Relaxed structures from a DFT study of these cases:
- the reaction Mg* + PEt3(g) → Mg(PEt3)* at a top Mg atom (originally bonded to 5 Cl) on MgCl2(10-14)
- the reaction Mg(PEt3)* + 2 Cl* → Mg vacancy + MgCl2(PEt3)(g) at a top Mg atom (originally bonded to 5 Cl) on MgCl2(10-14)
- the reaction Mg* + 2 Cl* → Mg vacancy + MgCl2(g) at a top Mg atom (originally bonded to 5 Cl) on MgCl2(10-14)
- the reaction Mg* + 2 Cl* + PEt3(g) → Mg vacancy + MgCl2(PEt3)(g) at a top Mg atom (originally bonded to 5 Cl) on MgCl2(10-14)
- the etch reaction MgCl2(s) + PEt3(g) → MgCl2(PEt3)(g) of bulk MgCl2 (R-3m)
- a top Mg atom (originally bonded to 5 Cl) carrying 1 PEt3 on MgCl2(10-14)

They can include metastable forms and reference structures, such as a clean host or a free molecule. Learned potentials proposed many of the starting structures, and made any amorphous part.

A slab (C6Cl48H15Mg24P), relaxed in r2SCAN+rVV10 with the first 18 atoms held:
94
Lattice="13.0282 0 0 -5.1109 11.9838 0 0 0 27.5" pbc="T T F"
Cl 9.892 1.832 6.002
Cl 6.869 3.83 6.003
Cl 3.846 5.826 6.003
Cl 0.823 7.823 6.002
Cl -2.2 9.82 6
Cl 7.805 11.818 6
Cl 5.068 1.102 6.438
Cl 2.045 3.099 6.439
Cl -0.978 5.096 6.438
Cl 9.027 7.093 6.437
Cl 6.004 9.091 6.437
Cl 2.981 11.088 6.437
Mg 7.574 1.609 6.532
Mg 4.551 3.606 6.533
Mg 1.528 5.603 6.533
Mg -1.496 7.6 6.531
Mg 8.51 9.597 6.531
Mg 5.486 11.595 6.531
Mg 4.963 0.938 8.916
Mg 1.927 2.927 8.917
Mg -1.093 4.925 8.928
Mg 8.914 6.917 8.919
Mg 5.894 8.929 8.916
Mg 2.874 10.926 8.92
Cl 2.513 0.507 8.958
Cl 7.434 1.392 8.961
Cl -0.529 2.505 8.985
Cl 4.402 3.386 8.957
Cl 9.489 4.494 8.992
Cl 1.378 5.379 8.959
Cl 6.459 6.505 8.962
Cl -1.643 7.376 8.958
Cl 3.441 8.503 8.967
Cl 8.366 9.374 8.955
Cl 0.421 10.498 8.965
Cl 5.342 11.381 8.96
Cl 4.896 0.838 11.434
Cl 1.875 2.832 11.428
Cl 6.933 3.97 11.421
Cl 3.913 5.959 11.439
Cl 8.847 6.834 11.434
Cl 0.904 7.946 11.436
Cl 5.829 8.83 11.433
Cl -2.105 9.936 11.43
Cl 2.805 10.825 11.437
Cl 7.911 11.93 11.406
Mg 2.451 0.415 11.47
Mg -0.595 2.403 11.506
Mg 9.422 4.397 11.518
Cl -1.149 4.838 11.455
Mg 6.397 6.414 11.475
Mg 3.378 8.414 11.481
Mg 0.363 10.405 11.478
Cl 9.984 1.977 11.612
Mg 6.775 3.737 13.828
Mg 0.751 7.716 13.849
Mg -2.258 9.715 13.848
Mg 7.75 11.691 13.812
Mg 3.766 5.734 13.856
Cl 2.352 0.217 13.956
Cl -0.565 2.202 13.974
Cl 9.232 4.336 13.993
Cl 6.252 6.25 13.963
Cl 3.245 8.23 13.974
Cl 0.243 10.214 13.971
Mg 9.868 1.787 14.162
Cl 7.444 1.512 14.305
Cl 5.435 11.425 14.256
Cl 4.463 3.522 14.419
Cl 1.448 5.502 14.424
Cl -1.563 7.493 14.408
Cl 8.461 9.483 14.411
H -1.382 4.563 15.79
H 3.278 11.706 16.503
P 10.198 2.092 16.754
H -0.498 1.608 16.879
C -1.393 4.511 16.879
H 11.564 0.162 17.055
H 9.49 4.344 17.077
H -0.479 4.006 17.195
H -1.357 5.534 17.255
C 11.665 1.194 17.405
H 7.915 2.01 17.425
C 10.386 3.801 17.394
C 3.452 11.939 17.554
C 8.796 1.449 17.75
H 4.308 11.348 17.887
H 2.579 11.61 18.12
H 10.367 3.775 18.489
H 8.961 1.692 18.804
C 11.877 1.239 18.913
H -0.254 0.682 19.188
H 12.004 2.261 19.273
H 11.038 0.793 19.451

A slab (C6Cl48H15Mg24P), relaxed in r2SCAN+rVV10 with the first 18 atoms held:
94
Lattice="13.0282 0 0 -5.1109 11.9838 0 0 0 27.5" pbc="T T F"
Cl 9.892 1.832 6.002
Cl 6.869 3.83 6.003
Cl 3.846 5.826 6.003
Cl 0.823 7.823 6.002
Cl -2.2 9.82 6
Cl 7.805 11.818 6
Cl 5.068 1.102 6.438
Cl 2.045 3.099 6.439
Cl -0.978 5.096 6.438
Cl 9.027 7.093 6.437
Cl 6.004 9.091 6.437
Cl 2.981 11.088 6.437
Mg 7.574 1.609 6.532
Mg 4.551 3.606 6.533
Mg 1.528 5.603 6.533
Mg -1.496 7.6 6.531
Mg 8.51 9.597 6.531
Mg 5.486 11.595 6.531
Mg 4.964 0.939 8.918
Mg 1.93 2.926 8.916
Mg -1.09 4.927 8.926
Mg 8.913 6.92 8.917
Mg 5.896 8.933 8.917
Mg 2.876 10.93 8.922
Cl 2.515 0.504 8.964
Cl 7.437 1.394 8.961
Cl -0.529 2.504 8.982
Cl 4.406 3.387 8.956
Cl 9.489 4.494 8.987
Cl 1.381 5.381 8.957
Cl 6.457 6.509 8.964
Cl -1.642 7.379 8.956
Cl 3.442 8.506 8.972
Cl 8.367 9.378 8.954
Cl 0.425 10.499 8.973
Cl 5.344 11.385 8.96
Cl 4.902 0.842 11.436
Cl 1.882 2.834 11.42
Cl 6.934 3.974 11.427
Cl -1.145 4.844 11.443
Cl 8.848 6.841 11.423
Cl 5.83 8.838 11.436
Cl 2.812 10.832 11.441
Cl 7.911 11.929 11.431
Mg 2.454 0.417 11.479
Mg -0.594 2.406 11.496
Mg 9.425 4.398 11.506
Cl 3.916 5.964 11.451
Mg 6.399 6.42 11.477
Cl 0.907 7.95 11.462
Mg 3.381 8.419 11.485
Cl -2.099 9.939 11.452
Mg 0.368 10.41 11.486
Cl 9.992 1.983 11.657
Mg 6.793 3.756 13.838
Mg 7.771 11.722 13.845
Mg 3.781 5.749 13.869
Mg 0.775 7.748 13.88
Mg -2.243 9.73 13.871
Cl 2.371 0.232 13.971
Cl -0.514 2.243 13.95
Cl 9.237 4.406 13.972
Cl 6.259 6.268 13.969
Cl 3.267 8.25 13.98
Cl 0.259 10.239 13.98
Mg 9.928 1.865 14.251
Cl 7.51 1.561 14.371
Cl 4.479 3.533 14.425
Cl 8.473 9.503 14.422
Cl 5.48 11.515 14.432
Cl 1.469 5.533 14.472
Cl -1.534 7.518 14.471
H -0.744 3.996 16.086
H 10.848 4.957 16.264
H 12.524 0.456 16.557
P 10.391 2.67 16.738
C -1.586 4.182 16.757
H 8.366 3.895 17.024
H 7.715 1.424 17.194
H 0.228 1.924 17.209
C -0.421 1.08 17.448
C 8.895 3.189 17.672
C 11.222 1.522 17.91
H 10.571 0.651 18.015
H -0.524 5.592 17.987
C 7.982 2.029 18.061
C -1.087 4.666 18.114
H 0.07 0.484 18.219
H 7.057 2.405 18.502
H 9.204 3.749 18.56
H -0.42 3.941 18.583
H 8.457 1.38 18.798
H -1.904 4.871 18.807
H 11.272 2.007 18.89

A slab (C6Cl48H15Mg24P), relaxed in r2SCAN+rVV10 with the first 18 atoms held:
94
Lattice="13.0282 0 0 -5.1109 11.9838 0 0 0 27.5" pbc="T T F"
Cl 9.892 1.832 6.002
Cl 6.869 3.83 6.003
Cl 3.846 5.826 6.003
Cl 0.823 7.823 6.002
Cl -2.2 9.82 6
Cl 7.805 11.818 6
Cl 5.068 1.102 6.438
Cl 2.045 3.099 6.439
Cl -0.978 5.096 6.438
Cl 9.027 7.093 6.437
Cl 6.004 9.091 6.437
Cl 2.981 11.088 6.437
Mg 7.574 1.609 6.532
Mg 4.551 3.606 6.533
Mg 1.528 5.603 6.533
Mg -1.496 7.6 6.531
Mg 8.51 9.597 6.531
Mg 5.486 11.595 6.531
Mg 4.965 0.94 8.918
Mg 1.928 2.928 8.919
Mg -1.092 4.926 8.926
Mg 8.914 6.918 8.918
Mg 5.895 8.931 8.917
Mg 2.876 10.929 8.922
Cl 2.517 0.508 8.962
Cl 7.437 1.394 8.96
Cl -0.528 2.504 8.98
Cl 4.404 3.389 8.957
Cl 9.488 4.494 8.984
Cl 1.38 5.382 8.958
Cl 6.458 6.508 8.962
Cl -1.642 7.379 8.957
Cl 3.442 8.506 8.973
Cl 8.367 9.376 8.955
Cl 0.425 10.5 8.973
Cl 5.344 11.383 8.96
Cl 4.902 0.844 11.437
Cl 1.874 2.835 11.427
Cl 6.932 3.972 11.42
Cl -1.148 4.838 11.444
Cl 8.848 6.835 11.427
Cl 5.832 8.834 11.436
Cl 2.811 10.832 11.441
Cl 7.918 11.932 11.415
Mg 2.456 0.42 11.475
Mg -0.601 2.402 11.499
Mg 9.424 4.392 11.506
Cl 3.916 5.965 11.45
Mg 6.399 6.416 11.476
Cl 0.909 7.951 11.459
Mg 3.383 8.419 11.489
Cl -2.098 9.941 11.45
Mg 0.368 10.41 11.487
Cl 9.983 1.974 11.621
Mg 6.786 3.747 13.828
Mg 7.771 11.71 13.822
Mg 3.776 5.743 13.868
Mg 0.769 7.737 13.876
Mg -2.243 9.726 13.868
Cl 2.362 0.234 13.965
Cl -0.569 2.225 13.967
Cl 9.247 4.357 13.969
Cl 6.263 6.256 13.968
Cl 3.263 8.247 13.985
Cl 0.258 10.236 13.983
Mg 9.892 1.825 14.203
Cl 7.463 1.535 14.347
Cl 5.468 11.466 14.299
Cl 4.473 3.528 14.427
Cl 8.477 9.502 14.434
Cl 1.465 5.522 14.457
Cl -1.541 7.511 14.453
H -0.18 3.171 16.448
H 3.557 11.452 16.423
P 10.023 2.214 16.825
H 8.65 4.163 16.9
H 10.335 4.583 16.903
H 11.971 0.897 17.27
C 9.605 3.919 17.375
H 7.823 1.548 17.476
C -0.351 2.934 17.498
C 3.81 11.671 17.46
H 4.817 11.29 17.64
C 11.617 1.849 17.676
C 8.816 1.181 17.753
H 0.601 2.607 17.92
H -0.638 3.857 18.003
H 3.123 11.115 18.101
H 11.415 1.677 18.739
H 8.953 1.375 18.821
C 9.531 4.16 18.878
H 9.347 5.217 19.08
H 8.722 3.593 19.339
H 10.46 3.886 19.381

A molecule (C6Cl2H15MgP), relaxed in r2SCAN+rVV10:
25
C6Cl2H15MgP
Mg -2.561 1.315 0.805
Cl -3.487 2.016 -1.089
Cl -2.77 1.242 3.011
P -0.403 0.154 -0.006
C 0.953 -0.038 1.21
C 0.558 -0.936 2.38
C -0.706 -1.533 -0.666
C 0.516 -2.282 -1.188
C 0.345 1.069 -1.406
C 0.551 2.548 -1.089
H 1.191 0.966 1.571
H 1.845 -0.413 0.699
H 1.356 -0.965 3.123
H -0.346 -0.568 2.869
H 0.376 -1.961 2.054
H -1.195 -2.1 0.13
H -1.455 -1.409 -1.454
H 0.996 -1.75 -2.009
H 0.224 -3.265 -1.56
H 1.259 -2.436 -0.404
H 1.288 0.593 -1.686
H -0.346 0.96 -2.246
H -0.403 3.037 -0.879
H 1.211 2.692 -0.231
H 1.001 3.061 -1.939

A molecule (C6Cl2H15MgP), relaxed in r2SCAN+rVV10:
25
C6Cl2H15MgP
Mg 0.17 -0.378 -3.218
Cl -1.369 -1.768 -3.998
Cl 1.823 1.012 -3.749
P 0.183 -0.183 -0.649
C 1.835 -0.678 -0.021
C 2.162 -0.424 1.447
C -0.071 1.571 -0.142
C -0.508 1.837 1.296
C -1.033 -1.162 0.303
C -2.459 -0.917 -0.189
H 2.555 -0.173 -0.671
H 1.918 -1.745 -0.253
H 3.132 -0.86 1.693
H 2.222 0.642 1.661
H 1.423 -0.867 2.115
H 0.872 2.075 -0.377
H -0.804 1.993 -0.834
H 0.192 1.432 2.025
H -0.582 2.911 1.467
H -1.488 1.405 1.501
H -0.937 -0.943 1.37
H -0.761 -2.212 0.163
H -2.559 -1.194 -1.24
H -2.744 0.132 -0.088
H -3.171 -1.508 0.388
